Relaxed structures: Fm-3m LaSe(100) on Fm-3m Cu(111)

3 cells of LaSe(100) on 10 of Cu(111), with [011] along [1-21]; the film is strained by +1.6% and −2.2% in the plane and +0.3% along its normal. The learned potential PET-MAD placed the film on the substrate, for up to three pairs of terminations. DFT then relaxed up to 6 Å on each side of the interface, with the rest of the substrate held and the rest of the film rigid, and the same atoms of each slab alone.

The strained slab of Fm-3m LaSe(100) alone (12 La and 12 Se atoms), relaxed in r2SCAN+rVV10:
24
Lattice="0 4.3716 0 -12.6197 0 0 0 0 22.4" pbc="T T F"
Se -10.525 2.155 6.513
Se -6.319 2.155 6.513
Se -2.112 2.155 6.513
La -8.424 4.342 6.81
La -4.217 4.342 6.81
La -0.01 4.342 6.81
La -10.527 2.152 9.672
La -6.32 2.152 9.672
La -2.113 2.152 9.672
Se -8.423 4.338 9.716
Se -4.217 4.338 9.716
Se -0.01 4.338 9.716
Se -10.525 2.15 12.689
Se -6.319 2.15 12.689
Se -2.112 2.15 12.689
La -8.422 4.336 12.73
La -4.215 4.336 12.73
La -0.009 4.336 12.73
La -10.525 2.154 15.592
La -6.319 2.154 15.592
La -2.112 2.154 15.592
Se -8.421 4.338 15.887
Se -4.214 4.338 15.887
Se -0.007 4.338 15.887
